Relaxed structures from a DFT study of interstitial C in ScAl7N8 (Cm)

They can include metastable forms and reference structures, such as a clean host or a free molecule. Learned potentials proposed many of the starting structures, and made any amorphous part.

A periodic cell (Al28CN32Sc4, charge -1, net moment 1 μB), relaxed in HSE06:
65
Lattice="-5.0116 6.3218 5.4805 5.0116 6.3218 -5.4805 -5.0257 6.3218 -5.484" pbc="T T T"
Al 0.065 10.988 -8.165
N -0.584 9.42 -7.357
Al -2.416 12.624 -7.359
Al -2.479 9.451 -7.312
N -0.511 12.61 -7.322
Sc 0.161 9.265 -5.457
Al -4.998 9.524 -5.484
N -3.091 9.5 -5.518
N 2.23 9.554 -5.512
Sc -4.95 12.637 -5.501
N -2.889 12.61 -5.516
Al -4.943 15.75 -5.46
N -3.019 15.762 -5.485
Al -0.458 6.382 -5.425
N 1.271 6.969 -5.364
Al -2.404 11.011 -4.601
N -0.514 11.031 -4.574
Al -2.42 14.183 -4.581
Al -2.688 7.923 -4.507
Al 2.68 8.003 -4.533
N -5.558 11.019 -4.501
N -5.567 14.268 -4.497
N -5.474 17.201 -4.451
N -0.869 7.886 -4.392
N -5.44 8.063 -4.447
Al 0.052 4.746 -2.772
N 1.974 4.714 -2.75
Al 0.012 7.86 -2.763
N -3.048 11.014 -2.785
Al 0.072 11.013 -2.799
N -3.04 14.201 -2.772
N -3.056 4.703 -2.703
Al -4.969 7.919 -2.679
N 1.961 7.896 -2.733
Al -4.976 11.045 -2.739
Al -4.971 14.186 -2.723
N -3.103 7.904 -2.639
N -0.494 12.606 -2.056
Al -2.367 12.597 -1.993
Al -2.379 3.134 -1.852
N -0.479 3.136 -1.874
N -0.585 6.291 -1.932
N -5.624 9.492 -1.907
Al -7.545 12.615 -1.863
N -5.639 12.609 -1.864
Al -2.478 6.302 -1.84
Al -7.505 9.471 -1.848
Al -2.406 9.472 -1.821
N -0.492 9.462 -1.811
Al -4.962 6.259 0.007
N -3.01 6.309 0.007
N -2.92 9.42 0.001
Sc -4.987 9.5 0.006
N -8.012 12.625 -0.019
C -2.536 12.595 -0.019
Sc -0.219 12.635 -0.008
Al -2.406 4.756 0.928
N -5.554 7.791 0.931
Al -2.424 7.872 0.928
Al -7.572 11.046 0.946
Al -2.324 10.906 0.964
N -5.681 11.117 0.992
N -3.053 4.709 2.721
Al -4.928 7.876 2.69
N -3.041 7.887 2.725

A periodic cell (Al28CN32Sc4, charge -2), relaxed in HSE06:
65
Lattice="-5.0116 6.3218 5.4805 5.0116 6.3218 -5.4805 -5.0257 6.3218 -5.484" pbc="T T T"
Al 0.066 10.975 -8.169
N -0.581 9.413 -7.354
Al -2.41 12.624 -7.354
Al -2.474 9.448 -7.311
N -0.508 12.598 -7.321
Sc 0.211 9.185 -5.469
N -3.117 9.508 -5.531
N 2.274 9.564 -5.509
Sc -4.937 12.639 -5.503
N -2.877 12.604 -5.511
Al 0.053 12.565 -5.472
Al -4.945 15.745 -5.458
N -3.02 15.761 -5.48
Al -0.425 6.411 -5.406
N 1.219 7.069 -5.313
Al -2.389 10.994 -4.605
N -0.498 11.002 -4.594
Al -2.412 14.183 -4.582
Al -2.739 7.919 -4.517
Al 2.657 7.979 -4.515
N -5.55 11.03 -4.498
N -5.559 14.258 -4.489
N -0.934 7.908 -4.378
N -5.438 8.065 -4.44
N -5.472 17.184 -4.449
Al 0.051 4.748 -2.782
Al 0.026 7.843 -2.795
N -3.033 11.008 -2.793
Al 0.083 10.999 -2.819
N -3.034 14.204 -2.785
N -3.054 4.701 -2.698
N 1.969 4.715 -2.735
Al -4.979 7.914 -2.675
N 1.977 7.903 -2.688
Al -4.964 11.045 -2.737
Al -4.964 14.165 -2.697
N -3.117 7.9 -2.626
N -0.464 12.595 -2.101
Al -2.35 12.607 -1.98
Al -2.372 3.123 -1.851
N -0.474 3.131 -1.889
N -0.584 6.287 -1.933
N -5.615 9.495 -1.901
Al -7.558 12.61 -1.851
N -5.656 12.584 -1.863
Al -2.478 6.303 -1.837
Al -7.495 9.475 -1.834
Al -2.399 9.469 -1.821
N -0.485 9.452 -1.817
C -2.533 12.631 -0.054
Al 0.002 3.201 -0.002
N -3.005 6.318 0.013
N -2.908 9.444 0.009
Sc -4.975 9.517 0.009
N -8.054 12.621 -0.021
Sc -0.316 12.63 -0.025
Al -2.397 4.761 0.929
N -5.545 7.795 0.909
Al -2.414 7.888 0.93
Al -7.59 11.058 0.941
Al -2.332 10.971 0.967
N -5.699 11.126 0.988
N -3.043 4.698 2.718
Al -4.921 7.869 2.674
N -3.037 7.887 2.721

A periodic cell (Al28CN32Sc4, charge -4), relaxed in HSE06:
65
Lattice="-5.0116 6.3218 5.4805 5.0116 6.3218 -5.4805 -5.0257 6.3218 -5.484" pbc="T T T"
Al 0.024 11.059 -8.301
N -0.459 9.485 -7.526
Al 2.399 9.498 -7.406
Al -2.41 12.608 -7.308
N -0.499 12.637 -7.294
Al -2.574 9.373 -7.203
N -4.036 8.389 -6.072
Sc -4.85 6.546 -5.514
Sc -0.135 9.542 -5.514
N 2.089 9.472 -5.519
N -2.894 12.658 -5.486
Al -4.949 15.844 -5.525
N -3.003 15.787 -5.499
N -2.157 9.723 -5.41
Al -2.543 7.999 -4.812
N -5.466 14.278 -4.673
N -5.562 17.346 -4.586
N -0.464 7.764 -4.543
Al 2.339 7.847 -4.517
N -5.634 10.932 -4.539
Al -2.202 11.222 -4.498
Al -2.421 14.221 -4.544
N -0.31 11.319 -4.429
N -5.903 7.894 -4.349
N -3.092 7.937 -2.869
Al 0.023 4.741 -2.775
N -3.106 4.776 -2.838
Al -5.017 7.907 -2.765
Al 0.017 7.879 -2.775
Al -4.941 11.003 -2.808
N -3.029 11.076 -2.786
Al -5.042 14.217 -2.831
N -3.11 14.195 -2.78
N 1.95 4.739 -2.721
N 1.891 7.855 -2.65
Al 0.13 11.152 -2.686
N -0.772 3.267 -1.981
Al -2.498 6.338 -1.984
N -0.622 6.322 -1.989
Al -2.404 9.497 -1.952
Al -7.475 9.444 -1.854
N -5.584 9.472 -1.922
N -0.496 9.503 -1.902
Al -7.368 12.616 -1.901
N -5.449 12.579 -1.905
N -0.642 12.642 -1.888
Al -2.506 12.652 -1.835
Al -0.454 3.002 -0.062
Sc 0.067 6.233 -0.076
N -2.952 6.333 -0.141
N -2.854 9.491 -0.127
N -7.76 12.516 -0.064
Al -4.869 6.418 0.033
Sc -4.912 9.446 0.008
Al -5.017 12.6 -0.035
N -3.092 12.584 -0.015
Al -2.331 7.908 0.793
Al -2.514 4.745 0.905
Al -7.406 11.028 0.892
Al -2.408 11.039 0.909
N -5.53 11.098 0.942
N -5.57 7.854 0.998
C -2.888 7.838 2.574
N -2.996 4.683 2.752
Al -4.82 7.957 2.972

A periodic cell (Al28CN32Sc4, charge -3, net moment 1 μB), relaxed in HSE06:
65
Lattice="-5.0116 6.3218 5.4805 5.0116 6.3218 -5.4805 -5.0257 6.3218 -5.484" pbc="T T T"
Al 0.053 10.98 -8.165
N -0.588 9.417 -7.357
Al -2.424 12.624 -7.362
Al -2.483 9.45 -7.32
N -0.522 12.595 -7.322
Al -2.515 15.784 -7.32
Sc 0.216 9.163 -5.471
Al -5.012 9.528 -5.463
N -3.104 9.502 -5.533
N 2.286 9.576 -5.495
Sc -4.926 12.618 -5.474
N -2.865 12.608 -5.517
Al -4.96 15.744 -5.464
N -3.037 15.761 -5.481
Al -0.361 6.337 -5.437
N 1.239 7.09 -5.33
Al -2.367 10.994 -4.623
N -0.478 11 -4.615
Al -2.386 14.196 -4.593
Al -2.729 7.902 -4.523
Al 2.669 7.984 -4.514
N -5.543 14.254 -4.49
N -0.923 7.863 -4.397
N -5.429 8.06 -4.442
N -5.523 11.022 -4.442
N -5.473 17.184 -4.445
Al 0.033 4.746 -2.763
N 1.957 4.716 -2.752
Al 0.006 7.828 -2.795
N -2.984 11.013 -2.831
Al 0.073 11 -2.829
N -3.029 14.21 -2.79
N -3.075 4.703 -2.678
Al -4.985 7.906 -2.676
N 1.948 7.889 -2.7
Al -4.967 14.173 -2.704
N -3.117 7.902 -2.625
Al -4.927 11.041 -2.612
N -0.46 12.602 -2.121
Al -2.343 12.601 -1.992
N -0.482 3.131 -1.87
N -0.592 6.285 -1.903
N -5.681 9.444 -1.934
N -5.702 12.636 -1.877
Al -2.375 3.128 -1.841
Al -2.484 6.304 -1.825
N -0.487 9.447 -1.83
Al -2.407 9.487 -1.815
Al -7.583 12.62 -1.848
Sc -4.944 9.627 -0.054
C -2.508 12.649 -0.068
Al -4.953 6.263 0.01
N -2.997 6.308 0.024
N -2.843 9.412 0.017
N -8.094 12.618 -0.023
Sc -0.319 12.629 -0.039
N -5.527 7.815 0.896
Al -2.403 7.874 0.937
Al -2.34 10.97 0.936
Al -7.624 11.063 0.95
Al -2.371 4.763 0.958
N -5.761 11.129 1.046
N -3.06 4.7 2.723
Al -4.924 7.883 2.654
N -3.047 7.899 2.717

A periodic cell (Al28CN32Sc4), relaxed in HSE06:
65
Lattice="-5.0116 6.3218 5.4805 5.0116 6.3218 -5.4805 -5.0257 6.3218 -5.484" pbc="T T T"
Al -0.019 11.059 -8.23
Al -2.534 15.806 -7.628
N -0.634 9.49 -7.419
Al -2.517 9.49 -7.322
Al -2.457 12.674 -7.325
N -0.555 12.664 -7.319
C -3.402 15.797 -5.892
Al 0.033 6.362 -5.482
N -3.077 9.492 -5.487
Sc -0.007 9.491 -5.499
N 2.059 9.49 -5.512
N -2.953 12.694 -5.48
Al -2.504 7.91 -4.57
Al 2.543 7.894 -4.62
Al -2.504 11.073 -4.57
N -0.63 7.836 -4.54
N -5.615 7.979 -4.547
N -5.616 11 -4.547
N -0.63 11.146 -4.539
N -5.725 14.296 -4.477
N -5.718 17.321 -4.48
Al -2.323 14.071 -4.37
N 1.896 7.843 -2.848
Al -5.02 7.918 -2.774
N -3.127 7.912 -2.767
Al -0.026 7.899 -2.777
Al -5.022 11.06 -2.774
N -3.128 11.069 -2.768
Al -0.026 11.081 -2.776
N -3.114 4.779 -2.683
Al 0.054 4.788 -2.688
N 1.935 4.765 -2.683
Al -5.033 14.243 -2.748
N -3.115 14.204 -2.686
N -5.673 9.489 -2.006
Al -2.462 3.169 -1.859
N -0.547 3.169 -1.851
N -0.647 6.354 -1.919
Al -2.552 9.49 -1.874
N -0.671 9.49 -1.921
N -0.648 12.628 -1.921
Al -2.537 6.369 -1.828
Al -7.469 12.628 -1.842
N -5.566 12.636 -1.837
Al -2.537 12.613 -1.831
Al 0.002 3.168 -0.001
Al -4.981 6.299 -0.001
N -3.06 6.334 -0.018
Sc -0.006 6.377 0.003
Sc -5.184 9.493 0.001
N -3.007 9.49 -0.019
Al -0.332 9.485 -0.019
N -7.966 12.611 0.002
N -3.057 12.644 -0.021
Sc -0.007 12.601 0.002
N -7.363 9.498 0.411
Al -2.47 4.763 0.864
N -5.481 7.74 1.033
Al -2.578 7.912 0.954
Al -2.574 11.067 0.953
N -5.479 11.246 1.034
Al -7.333 11.238 1.113
N -3.114 4.809 2.641
Al -4.959 7.871 2.793
N -3.079 7.893 2.799

A periodic cell (Al28CN32Sc4, charge +4), relaxed in DD-RSH-CAM:
65
Lattice="-5.0116 6.3218 5.4805 5.0116 6.3218 -5.4805 -5.0257 6.3218 -5.484" pbc="T T T"
Al 0.204 11.266 -8.088
N -0.614 9.482 -7.772
Al -2.785 9.482 -7.323
Al -2.481 12.675 -7.296
N -0.537 12.693 -7.278
Al -4.766 15.805 -5.723
Sc -0.076 9.482 -5.564
N 2.035 6.304 -5.465
N -2.99 9.481 -5.479
N 2.001 9.481 -5.508
N -3.021 12.672 -5.467
N -2.933 15.804 -5.494
Al 0.046 6.317 -5.436
Al -4.981 9.482 -5.439
Al 2.553 7.93 -4.55
N -0.575 7.832 -4.549
Al -2.475 7.869 -4.545
N -5.585 7.959 -4.528
N -5.585 11.004 -4.527
Al -2.475 11.094 -4.546
N -0.574 11.132 -4.548
Al -2.406 14.183 -4.538
N -5.589 14.629 -4.322
N -5.588 16.979 -4.323
C -5.672 15.804 -3.648
Al 0.055 7.883 -2.79
Al -4.962 7.952 -2.76
Al -4.961 11.011 -2.759
Al 0.057 11.08 -2.79
N -3 4.755 -2.707
Al 0.003 4.79 -2.695
N 1.92 4.769 -2.707
N -3.062 7.916 -2.738
N 1.95 7.895 -2.75
N -3.061 11.048 -2.738
N -3 14.208 -2.708
Al -4.808 14.02 -2.608
N -5.616 9.482 -1.979
N -0.577 6.367 -1.887
Al -7.467 9.482 -1.928
N -0.518 9.482 -1.876
N -0.576 12.597 -1.888
Al -2.381 3.16 -1.801
N -0.476 3.16 -1.807
Al -2.443 6.379 -1.836
Al -2.45 9.482 -1.84
Al -7.491 12.611 -1.816
N -5.547 12.593 -1.797
Al -2.442 12.584 -1.835
Al -4.965 6.324 0.044
N -2.977 6.338 0.016
Sc -0.063 6.398 0.05
Sc -5.097 9.482 -0.032
N -3.004 9.482 -0.002
N -8.032 12.614 0.012
Sc -0.062 12.567 0.049
Al -2.458 4.711 0.93
Al -7.418 11.104 0.943
N -5.545 7.797 1.006
Al -2.715 7.923 0.953
Al -2.718 11.041 0.953
N -5.545 11.166 1.006
N -3.061 4.747 2.73
Al -5.008 7.853 2.785
N -3.092 7.873 2.773

A periodic cell (Al28CN32Sc4, charge +3, net moment 1 μB), relaxed in DD-RSH-CAM:
65
Lattice="-5.0116 6.3218 5.4805 5.0116 6.3218 -5.4805 -5.0257 6.3218 -5.484" pbc="T T T"
Al 0.185 11.215 -8.115
N -0.642 9.482 -7.716
Al -2.682 9.482 -7.339
Al -2.473 12.668 -7.297
N -0.526 12.676 -7.286
Al -4.79 15.804 -5.66
Sc -0.068 9.482 -5.572
N 2.034 6.3 -5.462
N -2.989 9.482 -5.483
N 2.008 9.482 -5.512
N -3.016 12.674 -5.471
N -2.941 15.804 -5.489
Al 0.06 6.318 -5.438
Al -4.968 9.482 -5.447
Al -2.476 7.867 -4.551
Al 2.552 7.931 -4.553
Al -2.477 11.097 -4.551
N -0.574 7.835 -4.547
N -5.585 7.96 -4.528
N -5.585 11.004 -4.528
N -0.574 11.128 -4.547
Al -2.408 14.186 -4.535
N -5.617 14.584 -4.346
N -5.617 17.024 -4.346
C -5.916 15.804 -3.648
Al -4.963 7.946 -2.758
Al 0.056 7.886 -2.784
Al -4.963 11.018 -2.758
Al 0.056 11.077 -2.785
N -3.007 4.749 -2.709
Al 0.017 4.787 -2.699
N 1.922 4.774 -2.704
N -3.06 7.917 -2.741
N 1.954 7.894 -2.748
N -3.06 11.046 -2.74
N -3.007 14.215 -2.71
Al -4.827 14.07 -2.635
N -5.615 9.482 -1.968
N -0.58 6.366 -1.887
Al -7.474 9.482 -1.916
N -0.507 9.482 -1.856
N -0.58 12.598 -1.887
Al -2.376 3.16 -1.81
N -0.478 3.16 -1.811
Al -2.452 6.371 -1.836
Al -2.443 9.482 -1.839
Al -7.484 12.617 -1.817
N -5.537 12.609 -1.806
Al -2.452 12.592 -1.836
Al -4.952 6.324 0.043
N -2.977 6.341 0.019
Sc -5.075 9.482 -0.02
N -3.001 9.482 -0.021
N -8.028 12.612 0.01
Sc -0.061 6.403 0.053
Sc -0.061 12.56 0.053
Al -2.459 4.71 0.927
Al -7.419 11.099 0.946
N -5.552 7.795 1.003
Al -2.628 7.94 0.96
Al -2.628 11.024 0.96
N -5.552 11.168 1.003
N -3.058 4.748 2.733
Al -4.995 7.854 2.781
N -3.09 7.868 2.776

A periodic cell (Al28CN32Sc4, charge +2), relaxed in DD-RSH-CAM:
65
Lattice="-5.0116 6.3218 5.4805 5.0116 6.3218 -5.4805 -5.0257 6.3218 -5.484" pbc="T T T"
Al 0.182 11.177 -8.136
N -0.621 9.482 -7.689
Al -2.618 9.482 -7.406
Al -2.469 12.669 -7.294
N -0.512 12.666 -7.293
Sc -0.082 9.483 -5.578
Al -4.794 15.804 -5.613
Al -4.953 9.482 -5.463
N -2.98 9.482 -5.508
N 2.001 9.482 -5.504
N -3.021 12.677 -5.472
N -2.931 15.804 -5.486
Al 0.078 6.306 -5.433
Al -2.473 7.868 -4.567
Al 2.553 7.924 -4.554
Al -2.474 11.096 -4.567
N -0.568 7.829 -4.545
N -5.582 7.963 -4.533
N -5.582 11 -4.532
N -0.568 11.135 -4.544
Al -2.413 14.182 -4.531
N -5.599 14.566 -4.357
N -5.6 17.042 -4.357
C -6.121 15.802 -3.646
Al -4.961 7.942 -2.763
N -3.057 7.917 -2.755
Al 0.056 7.888 -2.779
Al -4.961 11.022 -2.762
N -3.057 11.047 -2.755
Al 0.056 11.075 -2.778
N -3.001 4.751 -2.702
Al 0.016 4.791 -2.697
N 1.902 4.804 -2.685
N 1.956 7.898 -2.745
Al -4.827 14.109 -2.655
N -2.999 14.213 -2.701
N -5.617 9.482 -1.974
N -0.587 6.371 -1.887
Al -7.476 9.482 -1.91
Al -2.443 9.482 -1.851
N -0.586 12.593 -1.887
Al -2.381 3.161 -1.801
N -0.491 3.16 -1.815
Al -2.458 6.377 -1.828
N -0.498 9.481 -1.842
Al -7.479 12.616 -1.813
N -5.522 12.62 -1.812
Al -2.456 12.587 -1.828
N -3.03 9.482 -0.071
Al -4.934 6.335 0.047
N -2.968 6.362 0.032
Sc -5.08 9.482 -0.02
N -8.031 12.609 0.008
N -2.967 12.602 0.032
Sc -0.077 6.413 0.057
Sc -0.075 12.55 0.057
Al -2.458 4.718 0.926
Al -7.425 11.103 0.95
N -5.563 7.796 1.006
Al -2.573 8.006 0.993
Al -2.573 10.958 0.993
N -5.563 11.167 1.006
N -3.055 4.744 2.735
N -3.109 7.838 2.795
Al -4.995 7.85 2.784

A periodic cell (Al28CN32Sc4, charge +1, net moment 1 μB), relaxed in DD-RSH-CAM:
65
Lattice="-5.0116 6.3218 5.4805 5.0116 6.3218 -5.4805 -5.0257 6.3218 -5.484" pbc="T T T"
Al -0.009 11.051 -8.238
N -0.633 9.49 -7.432
Al -2.517 9.49 -7.328
Al -2.449 12.664 -7.321
N -0.549 12.658 -7.325
C -3.437 15.801 -5.841
Al 0.032 6.364 -5.485
Al -5.022 9.49 -5.474
N -3.07 9.491 -5.487
Sc -0.015 9.49 -5.504
N 2.051 9.49 -5.51
N -2.954 12.677 -5.481
Al -2.496 7.919 -4.571
Al 2.537 7.901 -4.615
Al -2.497 11.062 -4.571
N -0.623 7.83 -4.533
N -5.624 7.984 -4.536
N -5.625 10.996 -4.535
N -0.623 11.151 -4.533
N -5.704 14.3 -4.495
N -5.702 17.321 -4.496
Al -2.311 13.994 -4.356
Al -5.019 7.915 -2.773
N -3.131 7.908 -2.769
Al -0.03 7.896 -2.774
N 1.901 7.863 -2.818
Al -5.02 11.065 -2.772
N -3.132 11.072 -2.769
Al -0.031 11.084 -2.773
Al -5.021 14.25 -2.757
N -3.097 4.774 -2.694
Al 0.053 4.785 -2.694
N 1.932 4.768 -2.692
N -3.097 14.209 -2.696
Al -7.511 9.487 -2.186
N -5.67 9.489 -1.973
N -0.649 6.348 -1.929
Al -2.558 9.49 -1.91
N -0.686 9.49 -1.927
N -0.65 12.633 -1.93
Al -2.446 3.169 -1.844
N -0.536 3.168 -1.846
Al -2.537 6.366 -1.822
Al -7.461 12.637 -1.838
N -5.561 12.644 -1.844
Al -2.537 12.615 -1.824
Al -4.98 6.295 -0.004
N -3.06 6.331 -0.009
Sc -0.007 6.361 -0.005
Sc -5.1 9.491 0.003
N -2.954 9.49 -0.022
Al -0.473 9.488 -0.046
N -7.966 12.627 0.002
N -3.059 12.648 -0.011
Sc -0.007 12.618 -0.006
N -7.499 9.497 0.436
Al -2.476 4.756 0.868
N -5.494 7.761 1.013
Al -2.556 7.891 0.964
Al -2.554 11.089 0.964
N -5.492 11.222 1.014
Al -7.322 11.31 1.126
N -3.111 4.791 2.667
Al -4.96 7.874 2.786
N -3.081 7.889 2.789

A periodic cell (Al28CN32Sc4, net moment 2 μB), relaxed in DD-RSH-CAM:
65
Lattice="-5.0116 6.3218 5.4805 5.0116 6.3218 -5.4805 -5.0257 6.3218 -5.484" pbc="T T T"
Al -0.017 11.052 -8.24
Al -2.539 15.807 -7.61
N -0.631 9.491 -7.42
Al -2.515 9.49 -7.323
Al -2.452 12.671 -7.321
N -0.551 12.66 -7.325
C -3.462 15.771 -5.85
Al 0.034 6.369 -5.48
Al -5.021 9.492 -5.482
N -3.071 9.489 -5.485
Sc -0.002 9.49 -5.498
N 2.064 9.491 -5.52
Sc -5.012 12.722 -5.484
N -2.936 12.667 -5.478
Sc -5.02 18.907 -5.486
Al -2.494 7.914 -4.565
Al 2.553 7.901 -4.623
N -5.606 7.974 -4.551
N -5.607 11.01 -4.552
Al -2.491 11.066 -4.566
N -0.62 7.839 -4.53
N -0.618 11.141 -4.529
N -5.74 14.308 -4.48
N -5.73 17.311 -4.485
Al -2.32 14.061 -4.396
Al -5.027 7.919 -2.777
N -3.136 7.911 -2.765
Al -0.02 7.9 -2.768
N 1.907 7.856 -2.846
Al -5.027 11.062 -2.778
N -3.136 11.07 -2.766
Al -0.02 11.079 -2.767
Al -5.032 14.25 -2.759
N -3.105 4.78 -2.692
Al 0.052 4.793 -2.691
N 1.931 4.767 -2.682
N -3.108 14.204 -2.7
N -5.68 9.49 -1.98
Al -2.453 3.169 -1.862
N -0.54 3.169 -1.855
N -0.645 6.355 -1.918
Al -2.561 9.491 -1.889
N -0.693 9.489 -1.937
N -0.646 12.626 -1.923
Al -2.534 6.365 -1.828
Al -7.464 12.631 -1.838
N -5.562 12.641 -1.841
Al -2.534 12.617 -1.835
Al -0.37 9.485 -0.052
Al -4.983 6.291 0
N -3.063 6.329 -0.016
Sc -5.156 9.493 0.015
N -3.012 9.49 -0.025
N -7.955 12.633 0.002
N -3.058 12.651 -0.02
N -7.455 9.505 0.483
Al -2.459 4.758 0.862
N -5.474 7.742 1.021
Al -2.581 7.906 0.958
Al -2.576 11.073 0.956
N -5.47 11.243 1.025
Al -7.326 11.257 1.095
N -3.104 4.797 2.645
Al -4.963 7.867 2.787
N -3.085 7.89 2.8

A periodic cell (Al28CN32Sc4, charge -1, net moment 1 μB), relaxed in DD-RSH-CAM:
65
Lattice="-5.0116 6.3218 5.4805 5.0116 6.3218 -5.4805 -5.0257 6.3218 -5.484" pbc="T T T"
Al 0.063 10.988 -8.17
N -0.585 9.42 -7.36
Al -2.413 12.623 -7.36
Al -2.48 9.449 -7.311
N -0.51 12.612 -7.324
Sc 0.157 9.273 -5.457
Al -4.995 9.522 -5.48
N -3.089 9.498 -5.516
N 2.226 9.553 -5.51
Sc -4.95 12.635 -5.501
N -2.889 12.611 -5.518
Al -4.944 15.752 -5.458
N -3.019 15.763 -5.485
Al -0.454 6.379 -5.424
N 1.269 6.971 -5.361
Al -2.404 11.012 -4.602
N -0.516 11.036 -4.571
Al -2.419 14.183 -4.581
Al -2.677 7.923 -4.506
Al 2.68 8.002 -4.534
N -5.56 11.017 -4.501
N -5.568 14.269 -4.5
N -5.477 17.201 -4.453
N -0.861 7.882 -4.394
N -5.441 8.064 -4.447
Al 0.05 4.747 -2.771
Al 0.009 7.86 -2.761
N -3.048 11.015 -2.786
Al 0.072 11.017 -2.798
N -3.041 14.202 -2.773
N -3.058 4.703 -2.703
N 1.972 4.711 -2.747
Al -4.967 7.922 -2.683
N 1.959 7.897 -2.734
Al -4.978 11.043 -2.741
Al -4.973 14.188 -2.728
N -3.102 7.905 -2.641
N -0.494 12.607 -2.056
Al -2.366 12.597 -1.995
N -0.48 3.135 -1.872
N -0.587 6.29 -1.932
N -5.625 9.492 -1.908
Al -7.541 12.614 -1.864
N -5.638 12.61 -1.863
Al -2.377 3.134 -1.85
Al -2.48 6.303 -1.841
Al -7.505 9.471 -1.85
Al -2.405 9.473 -1.82
N -0.493 9.463 -1.811
Al -4.963 6.262 0.008
N -3.009 6.307 0.008
N -2.919 9.418 0.003
Sc -4.986 9.498 0.006
N -8.007 12.625 -0.018
C -2.54 12.594 -0.019
Sc -0.218 12.637 -0.007
Al -2.405 4.752 0.927
N -5.555 7.791 0.933
Al -2.424 7.872 0.928
Al -7.568 11.045 0.948
Al -2.324 10.904 0.967
N -5.681 11.118 0.993
N -3.053 4.71 2.72
Al -4.928 7.874 2.69
N -3.042 7.885 2.725

A periodic cell (Al28CN32Sc4, charge -2), relaxed in DD-RSH-CAM:
65
Lattice="-5.0116 6.3218 5.4805 5.0116 6.3218 -5.4805 -5.0257 6.3218 -5.484" pbc="T T T"
Al 0.065 10.975 -8.173
N -0.585 9.412 -7.36
Al -2.412 12.622 -7.351
Al -2.479 9.449 -7.31
N -0.512 12.599 -7.324
Sc 0.208 9.194 -5.469
Al -5.016 9.519 -5.483
N -3.112 9.504 -5.526
N 2.268 9.568 -5.508
Sc -4.937 12.634 -5.505
N -2.877 12.606 -5.507
Al -4.94 15.749 -5.457
N -3.015 15.763 -5.479
Al -0.412 6.407 -5.402
N 1.216 7.077 -5.305
Al -2.387 10.994 -4.605
N -0.498 11.012 -4.59
Al -2.41 14.184 -4.58
Al -2.723 7.916 -4.517
Al 2.646 7.98 -4.517
N -5.55 11.023 -4.498
N -5.558 14.261 -4.495
N -5.475 17.186 -4.451
N -0.926 7.902 -4.379
N -5.448 8.067 -4.44
Al 0.049 4.748 -2.775
Al 0.022 7.844 -2.791
N -3.037 11.007 -2.797
Al 0.085 11.002 -2.816
N -3.032 14.204 -2.785
N -3.057 4.702 -2.703
N 1.968 4.714 -2.737
Al -4.979 7.916 -2.68
N 1.974 7.902 -2.686
Al -4.968 11.044 -2.737
Al -4.962 14.169 -2.705
N -3.12 7.9 -2.632
N -0.468 12.595 -2.101
Al -2.352 12.604 -1.982
N -0.48 3.128 -1.887
N -0.59 6.288 -1.934
N -5.619 9.493 -1.903
Al -7.551 12.609 -1.851
N -5.652 12.59 -1.863
Al -2.373 3.128 -1.849
Al -2.484 6.303 -1.841
Al -7.499 9.473 -1.836
Al -2.403 9.469 -1.823
N -0.491 9.454 -1.814
C -2.542 12.629 -0.056
Al -4.957 6.248 0.006
N -3.002 6.315 0.011
N -2.905 9.438 0.009
Sc -4.973 9.514 0.005
N -8.052 12.621 -0.021
Sc -0.312 12.635 -0.025
Al -2.394 4.76 0.93
N -5.545 7.794 0.916
Al -2.412 7.884 0.929
Al -7.58 11.06 0.94
Al -2.332 10.966 0.966
N -5.692 11.124 0.992
N -3.043 4.7 2.718
Al -4.916 7.865 2.678
N -3.033 7.887 2.721

A periodic cell (Al28CN32Sc4, charge -3, net moment 1 μB), relaxed in DD-RSH-CAM:
65
Lattice="-5.0116 6.3218 5.4805 5.0116 6.3218 -5.4805 -5.0257 6.3218 -5.484" pbc="T T T"
Al 0.052 10.98 -8.169
N -0.589 9.419 -7.361
Al -2.423 12.624 -7.362
Al -2.484 9.447 -7.32
N -0.523 12.595 -7.323
Al -2.515 15.783 -7.321
Sc 0.215 9.164 -5.474
Al -5.009 9.526 -5.459
N -3.101 9.5 -5.532
N 2.283 9.577 -5.494
Sc -4.927 12.617 -5.473
N -2.866 12.609 -5.518
Al -4.959 15.747 -5.461
N -3.037 15.762 -5.481
Al -0.35 6.334 -5.438
N 1.241 7.092 -5.328
Al -2.367 10.994 -4.623
N -0.48 11.003 -4.612
Al -2.387 14.196 -4.593
Al -2.717 7.901 -4.522
Al 2.666 7.985 -4.514
N -5.544 14.256 -4.492
N -0.916 7.857 -4.398
N -5.433 8.061 -4.442
N -5.525 11.02 -4.443
N -5.476 17.186 -4.448
Al 0.03 4.746 -2.762
Al 0.003 7.827 -2.792
N -2.985 11.013 -2.833
Al 0.072 11.004 -2.827
N -3.03 14.211 -2.791
N -3.077 4.704 -2.679
N 1.956 4.714 -2.749
Al -4.985 7.907 -2.68
N 1.946 7.89 -2.698
Al -4.97 14.175 -2.708
N -3.118 7.901 -2.628
Al -4.93 11.04 -2.612
N -0.463 12.603 -2.12
Al -2.346 12.602 -1.994
N -0.484 3.131 -1.868
N -0.595 6.285 -1.901
N -5.682 9.44 -1.935
N -5.702 12.641 -1.878
Al -2.374 3.13 -1.839
Al -2.486 6.304 -1.825
N -0.49 9.449 -1.828
Al -2.408 9.486 -1.815
Al -7.579 12.621 -1.85
Sc -4.941 9.627 -0.058
C -2.508 12.649 -0.066
Al -4.955 6.265 0.011
N -2.997 6.307 0.025
N -2.844 9.408 0.019
N -8.087 12.617 -0.022
Sc -0.314 12.633 -0.038
N -5.529 7.817 0.897
Al -2.401 7.873 0.939
Al -2.341 10.966 0.939
Al -2.371 4.76 0.959
Al -7.617 11.062 0.952
N -5.758 11.128 1.046
N -3.062 4.7 2.724
Al -4.926 7.881 2.655
N -3.05 7.898 2.716
